Relaxed structures from a DFT study of interstitial Si at the 30° Shockley partial in Si (Fd-3m)

They can include metastable forms and reference structures, such as a clean host or a free molecule. Learned potentials proposed many of the starting structures, and made any amorphous part.

The defect in the perfect supercell (Si577), relaxed in r2SCAN:
577
Lattice="20.0042 -18.8602 0 20.0042 18.8602 0 0 0 15.3993" pbc="T T T"
Si 20.004 -18.857 0.002
Si 20.004 -16.499 0.002
Si 22.227 -15.716 0.001
Si 22.228 -13.359 0.001
Si 15.562 -13.348 0.003
Si 17.785 -12.567 0.002
Si 24.45 -12.574 0
Si 11.114 -10.21 0.002
Si 17.785 -10.212 0.001
Si 24.454 -10.215 0.002
Si 13.337 -9.427 0.002
Si 20.008 -9.429 0.001
Si 13.337 -7.071 0.001
Si 20.007 -7.073 0.001
Si 26.652 -7.067 0.021
Si 8.89 -6.285 0.001
Si 15.56 -6.287 0.001
Si 22.229 -6.286 0.003
Si 28.884 -6.251 0.035
Si 8.89 -3.928 0
Si 15.56 -3.931 0
Si 22.228 -3.929 0.003
Si 28.903 -3.888 0.013
Si 35.562 -3.91 0.009
Si 4.442 -3.143 0
Si 11.113 -3.144 0
Si 17.784 -3.147 0.001
Si 24.45 -3.141 0.006
Si 31.099 -3.003 0.034
Si 4.442 -0.786 0.001
Si 11.113 -0.788 -0.001
Si 17.784 -0.791 -0.001
Si 24.45 -0.783 0.004
Si 37.785 -0.778 0.003
Si 31.093 -0.674 0.047
Si 6.666 -0.002 0
Si 20.005 -0.002 0.001
Si 26.67 0.009 0.007
Si 33.34 0.028 0.012
Si 6.666 2.354 0
Si 26.671 2.366 0.004
Si 33.345 2.379 0.006
Si 8.889 3.137 -0.001
Si 22.227 3.144 0.001
Si 28.891 3.158 0.007
Si 35.567 3.158 0.004
Si 8.887 5.492 -0.001
Si 22.227 5.501 -0.002
Si 28.893 5.513 0.003
Si 11.112 6.273 0
Si 24.449 6.29 0.001
Si 31.117 6.293 0.003
Si 11.104 8.628 0.008
Si 24.449 8.647 -0.001
Si 26.671 9.435 0.001
Si 26.671 11.792 0
Si 22.224 12.574 -0.001
Si 22.224 14.931 0
Si 17.783 15.724 0.001
Si 13.403 11.736 0.119
Si 18.893 -15.713 1.927
Si 18.894 -13.356 1.927
Si 25.56 -13.361 1.925
Si 14.449 -12.566 1.928
Si 21.117 -12.572 1.926
Si 14.449 -10.21 1.927
Si 21.117 -10.215 1.927
Si 27.778 -10.218 1.923
Si 10.002 -9.426 1.926
Si 16.672 -9.428 1.927
Si 23.339 -9.43 1.926
Si 10.002 -7.069 1.926
Si 16.672 -7.072 1.926
Si 23.328 -7.071 1.935
Si 29.996 -7.082 1.939
Si 12.225 -6.286 1.926
Si 18.895 -6.289 1.926
Si 25.544 -6.283 1.941
Si 32.2 -6.248 1.941
Si 5.554 -3.928 1.925
Si 12.225 -3.929 1.925
Si 18.896 -3.933 1.925
Si 25.558 -3.925 1.933
Si 32.216 -3.885 1.927
Si 7.778 -3.143 1.925
Si 14.448 -3.146 1.925
Si 21.117 -3.144 1.927
Si 27.777 -3.125 1.936
Si 34.446 -3.129 1.936
Si 1.109 -0.785 1.927
Si 7.778 -0.787 1.925
Si 14.449 -0.789 1.923
Si 21.117 -0.787 1.925
Si 27.778 -0.767 1.938
Si 34.45 -0.772 1.931
Si 3.332 0 1.926
Si 10.001 -0.004 1.925
Si 16.672 -0.006 1.923
Si 23.339 0.002 1.928
Si 36.674 0.008 1.929
Si 16.673 2.35 1.92
Si 3.333 2.357 1.926
Si 10.002 2.353 1.924
Si 23.339 2.359 1.926
Si 29.994 2.403 1.949
Si 36.675 2.365 1.928
Si 5.556 3.142 1.925
Si 12.225 3.135 1.923
Si 18.894 3.14 1.923
Si 25.56 3.149 1.929
Si 32.228 3.158 1.933
Si 12.227 5.491 1.923
Si 18.894 5.497 1.921
Si 25.561 5.506 1.926
Si 32.23 5.512 1.93
Si 7.778 6.284 1.923
Si 14.453 6.263 1.924
Si 21.116 6.286 1.923
Si 27.782 6.296 1.929
Si 14.454 8.616 1.917
Si 21.116 8.644 1.921
Si 27.783 8.652 1.926
Si 9.996 9.42 1.932
Si 16.666 9.422 1.917
Si 23.337 9.432 1.924
Si 16.659 11.782 1.923
Si 23.336 11.789 1.924
Si 18.885 12.573 1.92
Si 25.558 12.576 1.925
Si 18.889 14.931 1.926
Si 21.112 15.717 1.925
Si 29.984 0.061 1.968
Si 8.89 -3.928 3.85
Si 15.56 -3.932 3.849
Si 17.784 -3.151 3.849
Si 4.443 -3.142 3.85
Si 11.113 -3.145 3.85
Si 11.113 -0.788 3.849
Si 17.786 -0.796 3.845
Si 6.667 0 3.85
Si 13.337 -0.006 3.848
Si 20.006 -0.003 3.85
Si 6.668 2.357 3.85
Si 13.338 2.35 3.847
Si 20.007 2.354 3.847
Si 8.891 3.142 3.848
Si 15.564 3.128 3.847
Si 22.228 3.143 3.85
Si 8.892 5.499 3.847
Si 15.564 5.483 3.845
Si 22.229 5.501 3.847
Si 11.116 6.282 3.846
Si 17.782 6.283 3.844
Si 11.119 8.64 3.848
Si 17.784 8.643 3.841
Si 24.451 8.647 3.848
Si 13.339 9.43 3.83
Si 20.005 9.429 3.846
Si 26.672 9.436 3.85
Si 20 11.787 3.845
Si 26.671 11.792 3.849
Si 15.552 12.575 3.85
Si 22.223 12.575 3.847
Si 22.224 14.932 3.85
Si 20.004 -16.501 3.852
Si 22.226 -15.716 3.851
Si 15.559 -13.355 3.853
Si 22.227 -13.359 3.851
Si 17.782 -12.571 3.852
Si 24.45 -12.574 3.85
Si 11.114 -10.209 3.853
Si 17.782 -10.214 3.852
Si 24.449 -10.216 3.852
Si 13.337 -9.426 3.852
Si 20.005 -9.43 3.852
Si 26.671 -9.43 3.85
Si 13.337 -7.07 3.851
Si 20 -7.074 3.855
Si 26.667 -7.072 3.857
Si 8.89 -6.285 3.85
Si 15.56 -6.287 3.851
Si 22.22 -6.286 3.858
Si 28.889 -6.286 3.86
Si 22.226 -3.929 3.854
Si 28.895 -3.924 3.854
Si 35.56 -3.928 3.853
Si 24.448 -3.14 3.857
Si 31.114 -3.125 3.865
Si 4.444 -0.785 3.85
Si 24.447 -0.782 3.856
Si 31.112 -0.766 3.865
Si 37.784 -0.783 3.853
Si -0.002 0.002 3.852
Si 26.666 0.011 3.861
Si 33.337 0.01 3.858
Si 26.669 2.368 3.857
Si 33.339 2.367 3.856
Si 35.562 3.149 3.854
Si 28.885 3.173 3.87
Si 28.889 5.524 3.861
Si 24.449 6.291 3.85
Si 31.117 6.296 3.855
Si 13.331 11.792 3.862
Si 17.778 15.719 3.851
Si 18.892 -15.715 5.777
Si 18.893 -13.358 5.777
Si 25.562 -13.36 5.774
Si 14.447 -12.57 5.778
Si 21.116 -12.573 5.776
Si 14.447 -10.213 5.777
Si 21.116 -10.216 5.777
Si 27.785 -10.217 5.774
Si 10.001 -9.425 5.777
Si 16.671 -9.429 5.777
Si 23.339 -9.43 5.777
Si 10.001 -7.069 5.776
Si 16.669 -7.073 5.778
Si 23.337 -7.073 5.779
Si 30.008 -7.075 5.779
Si 12.225 -6.286 5.776
Si 18.892 -6.289 5.779
Si 25.559 -6.286 5.782
Si 32.228 -6.287 5.785
Si 5.555 -3.927 5.774
Si 12.225 -3.93 5.775
Si 18.894 -3.933 5.776
Si 25.561 -3.928 5.78
Si 32.228 -3.927 5.783
Si 7.778 -3.143 5.775
Si 14.448 -3.148 5.774
Si 21.116 -3.144 5.778
Si 27.784 -3.14 5.78
Si 34.449 -3.141 5.779
Si 1.109 -0.785 5.776
Si 7.778 -0.786 5.774
Si 14.45 -0.793 5.772
Si 21.116 -0.787 5.777
Si 27.782 -0.781 5.782
Si 34.449 -0.782 5.78
Si 3.332 0.001 5.775
Si 10.002 -0.002 5.774
Si 16.676 -0.018 5.77
Si 23.336 0.002 5.78
Si 30.002 0.013 5.79
Si 36.672 0.003 5.778
Si 16.68 2.334 5.763
Si 3.333 2.358 5.775
Si 10.002 2.355 5.772
Si 23.337 2.36 5.777
Si 30.003 2.37 5.784
Si 36.673 2.36 5.778
Si 5.556 3.143 5.775
Si 12.226 3.137 5.771
Si 18.896 3.138 5.77
Si 25.557 3.151 5.78
Si 32.227 3.151 5.781
Si 12.228 5.494 5.768
Si 18.898 5.496 5.767
Si 25.559 5.508 5.777
Si 32.228 5.508 5.779
Si 7.781 6.285 5.773
Si 14.451 6.277 5.763
Si 21.118 6.285 5.771
Si 27.778 6.303 5.783
Si 14.448 8.638 5.75
Si 21.122 8.643 5.767
Si 27.781 8.657 5.779
Si 10.005 9.427 5.771
Si 16.67 9.427 5.765
Si 23.341 9.432 5.772
Si 16.671 11.786 5.769
Si 23.338 11.79 5.771
Si 18.893 12.573 5.772
Si 25.56 12.577 5.773
Si 18.891 14.931 5.775
Si 21.113 15.718 5.775
Si 20.003 -16.502 7.701
Si 22.226 -15.717 7.701
Si 15.559 -13.356 7.702
Si 22.227 -13.359 7.701
Si 17.782 -12.572 7.702
Si 24.451 -12.574 7.7
Si 11.113 -10.211 7.702
Si 17.782 -10.215 7.701
Si 24.451 -10.217 7.701
Si 13.336 -9.427 7.702
Si 20.005 -9.431 7.701
Si 26.675 -9.432 7.7
Si 13.335 -7.071 7.701
Si 20.006 -7.074 7.703
Si 26.673 -7.074 7.706
Si 8.889 -6.284 7.7
Si 15.558 -6.288 7.702
Si 22.23 -6.287 7.705
Si 28.895 -6.286 7.701
Si 8.889 -3.928 7.7
Si 15.559 -3.931 7.7
Si 22.228 -3.93 7.703
Si 28.896 -3.927 7.705
Si 35.562 -3.93 7.701
Si 4.443 -3.142 7.7
Si 11.113 -3.145 7.699
Si 17.783 -3.149 7.701
Si 24.451 -3.143 7.705
Si 31.117 -3.138 7.707
Si 4.444 -0.785 7.7
Si 11.113 -0.789 7.698
Si 17.784 -0.794 7.699
Si 24.45 -0.784 7.704
Si 31.115 -0.778 7.711
Si 37.784 -0.785 7.702
Si -0.002 0.001 7.701
Si 6.667 0 7.7
Si 13.337 -0.008 7.696
Si 20.005 -0.002 7.7
Si 26.67 0.006 7.705
Si 33.338 0.005 7.705
Si 13.339 2.346 7.692
Si 6.668 2.357 7.699
Si 20.005 2.355 7.697
Si 26.671 2.364 7.703
Si 33.339 2.363 7.704
Si 8.891 3.14 7.698
Si 15.568 3.114 7.682
Si 22.226 3.144 7.701
Si 35.562 3.147 7.703
Si 28.891 3.156 7.706
Si 8.892 5.498 7.697
Si 15.575 5.462 7.669
Si 22.227 5.502 7.698
Si 28.892 5.512 7.703
Si 11.116 6.279 7.693
Si 17.787 6.278 7.69
Si 24.448 6.292 7.701
Si 31.116 6.293 7.703
Si 11.119 8.637 7.691
Si 17.793 8.638 7.683
Si 24.45 8.648 7.699
Si 13.343 9.415 7.677
Si 20.012 9.428 7.69
Si 26.67 9.439 7.702
Si 13.339 11.778 7.697
Si 20.011 11.786 7.692
Si 26.67 11.794 7.7
Si 15.559 12.571 7.696
Si 22.23 12.575 7.696
Si 22.225 14.932 7.699
Si 17.78 15.717 7.7
Si 14.49 8.56 9.547
Si 18.892 -15.715 9.626
Si 18.893 -13.358 9.626
Si 25.561 -13.361 9.624
Si 14.447 -12.569 9.627
Si 21.116 -12.573 9.626
Si 14.448 -10.213 9.626
Si 21.116 -10.216 9.625
Si 27.785 -10.221 9.625
Si 10.001 -9.425 9.626
Si 16.671 -9.429 9.626
Si 23.339 -9.431 9.626
Si 10 -7.069 9.626
Si 16.67 -7.072 9.626
Si 23.342 -7.073 9.631
Si 30.011 -7.085 9.616
Si 12.224 -6.286 9.626
Si 18.894 -6.289 9.627
Si 25.568 -6.288 9.635
Si 32.222 -6.284 9.607
Si 5.554 -3.927 9.625
Si 12.224 -3.929 9.625
Si 18.895 -3.932 9.626
Si 25.562 -3.929 9.631
Si 32.231 -3.927 9.632
Si 7.777 -3.144 9.625
Si 14.448 -3.146 9.625
Si 21.117 -3.144 9.627
Si 27.782 -3.136 9.627
Si 34.451 -3.14 9.626
Si 1.109 -0.786 9.626
Si 7.777 -0.788 9.624
Si 14.448 -0.79 9.623
Si 21.117 -0.787 9.626
Si 27.782 -0.777 9.63
Si 34.45 -0.781 9.63
Si 3.332 0 9.625
Si 10.001 -0.005 9.623
Si 16.672 -0.009 9.622
Si 23.338 0.001 9.628
Si 30.002 0.017 9.632
Si 36.673 0.003 9.628
Si 16.674 2.346 9.617
Si 3.333 2.357 9.625
Si 10.002 2.35 9.621
Si 23.338 2.359 9.626
Si 30.003 2.372 9.629
Si 36.673 2.361 9.627
Si 5.556 3.142 9.624
Si 12.226 3.129 9.617
Si 18.894 3.139 9.621
Si 25.559 3.149 9.627
Si 32.228 3.151 9.629
Si 12.23 5.483 9.612
Si 18.895 5.496 9.618
Si 25.56 5.506 9.625
Si 32.228 5.507 9.627
Si 14.467 6.224 9.587
Si 7.78 6.282 9.623
Si 21.116 6.286 9.622
Si 27.78 6.297 9.626
Si 21.117 8.643 9.619
Si 27.782 8.653 9.626
Si 10.006 9.415 9.617
Si 16.683 9.415 9.605
Si 23.338 9.432 9.623
Si 16.681 11.777 9.611
Si 23.338 11.789 9.623
Si 18.9 12.569 9.616
Si 25.559 12.577 9.625
Si 18.891 14.929 9.624
Si 21.113 15.717 9.625
Si 13.394 9.35 11.444
Si 13.421 11.706 11.415
Si 24.451 -12.574 11.55
Si 24.451 -10.216 11.549
Si 28.9 -6.267 11.525
Si 8.889 -3.928 11.55
Si 15.56 -3.93 11.55
Si 35.561 -3.927 11.549
Si 11.113 -3.145 11.55
Si 31.104 -3.119 11.537
Si 11.113 -0.788 11.549
Si 17.784 -0.791 11.548
Si 6.666 -0.002 11.549
Si 13.336 -0.005 11.548
Si 6.666 2.354 11.549
Si 13.337 2.351 11.546
Si 20.005 2.355 11.548
Si 8.89 3.137 11.547
Si 15.563 3.128 11.543
Si 22.227 3.144 11.55
Si 8.89 5.493 11.547
Si 15.566 5.482 11.535
Si 22.227 5.501 11.548
Si 11.117 6.27 11.536
Si 17.784 6.279 11.543
Si 11.142 8.624 11.522
Si 17.787 8.637 11.538
Si 24.449 8.647 11.549
Si 20.006 9.428 11.544
Si 20.006 11.785 11.544
Si 15.589 12.576 11.539
Si 22.227 12.574 11.548
Si 22.224 14.931 11.55
Si 17.78 15.719 11.549
Si 20.002 -18.859 11.551
Si 20.003 -16.501 11.551
Si 22.226 -15.717 11.55
Si 15.559 -13.354 11.551
Si 22.228 -13.359 11.55
Si 17.783 -12.571 11.551
Si 11.113 -10.21 11.551
Si 17.783 -10.214 11.551
Si 13.337 -9.427 11.551
Si 20.007 -9.43 11.551
Si 26.676 -9.437 11.553
Si 13.336 -7.07 11.55
Si 20.005 -7.073 11.551
Si 26.679 -7.077 11.564
Si 8.889 -6.285 11.551
Si 15.559 -6.287 11.551
Si 22.227 -6.287 11.553
Si 22.229 -3.929 11.552
Si 28.889 -3.911 11.558
Si 4.442 -3.142 11.55
Si 17.783 -3.147 11.55
Si 24.451 -3.141 11.555
Si 4.443 -0.786 11.55
Si 24.45 -0.783 11.553
Si 31.111 -0.764 11.558
Si 37.782 -0.782 11.553
Si 20.005 -0.002 11.55
Si 26.671 0.008 11.554
Si 33.339 0.008 11.555
Si 26.671 2.366 11.552
Si 33.339 2.366 11.554
Si 35.563 3.149 11.552
Si 28.89 3.16 11.552
Si 28.892 5.514 11.551
Si 24.448 6.29 11.55
Si 31.117 6.294 11.552
Si 26.67 9.435 11.551
Si 26.67 11.792 11.55
Si 14.457 8.622 13.43
Si 12.286 11.198 13.375
Si 18.896 -15.71 13.476
Si 18.896 -13.354 13.476
Si 25.554 -13.372 13.474
Si 14.448 -12.568 13.476
Si 21.119 -12.571 13.475
Si 14.449 -10.211 13.476
Si 21.12 -10.214 13.476
Si 27.774 -10.245 13.473
Si 10.002 -9.426 13.476
Si 16.672 -9.428 13.476
Si 23.343 -9.429 13.476
Si 10.001 -7.069 13.475
Si 16.672 -7.072 13.475
Si 23.34 -7.071 13.476
Si 29.871 -7.128 13.485
Si 12.224 -6.286 13.475
Si 18.895 -6.288 13.476
Si 25.562 -6.285 13.485
Si 5.554 -3.928 13.475
Si 12.225 -3.929 13.475
Si 18.895 -3.931 13.475
Si 25.561 -3.927 13.481
Si 32.22 -3.744 13.498
Si 7.777 -3.143 13.475
Si 14.448 -3.146 13.474
Si 21.117 -3.144 13.477
Si 27.778 -3.129 13.487
Si 34.475 -3.119 13.479
Si 1.107 -0.787 13.476
Si 7.778 -0.787 13.474
Si 14.448 -0.789 13.473
Si 21.117 -0.786 13.475
Si 27.782 -0.772 13.48
Si 34.453 -0.764 13.484
Si 3.329 -0.003 13.475
Si 10.001 -0.003 13.473
Si 16.672 -0.007 13.473
Si 23.339 0.002 13.478
Si 29.999 0.029 13.484
Si 36.676 0.014 13.479
Si 16.673 2.349 13.47
Si 3.329 2.352 13.475
Si 10.002 2.354 13.473
Si 23.338 2.359 13.475
Si 30.001 2.38 13.476
Si 36.677 2.37 13.478
Si 5.551 3.134 13.474
Si 12.225 3.139 13.471
Si 18.894 3.14 13.472
Si 25.559 3.149 13.477
Si 32.228 3.154 13.478
Si 12.227 5.496 13.468
Si 18.894 5.497 13.47
Si 25.56 5.506 13.475
Si 32.229 5.51 13.477
Si 7.77 6.264 13.473
Si 14.456 6.268 13.461
Si 21.115 6.286 13.472
Si 27.781 6.296 13.477
Si 21.116 8.643 13.471
Si 27.782 8.651 13.475
Si 10.018 9.383 13.458
Si 16.674 9.415 13.464
Si 23.337 9.432 13.473
Si 16.681 11.775 13.462
Si 23.336 11.789 13.474
Si 18.897 12.573 13.469
Si 25.558 12.576 13.475
Si 18.889 14.931 13.474
Si 21.112 15.716 13.475
Si 31.602 -5.712 14.566
Si 26.674 -9.428 15.396
Si 13.337 -0.004 15.398
Si 13.337 2.353 15.396
Si 20.005 2.355 15.398
Si 15.561 3.134 15.394
Si 15.562 5.49 15.392
Si 17.782 6.281 15.395
Si 17.782 8.639 15.394
Si 13.336 9.386 15.364
Si 20.003 9.428 15.395
Si 20.002 11.786 15.397
Si 15.585 12.596 15.378
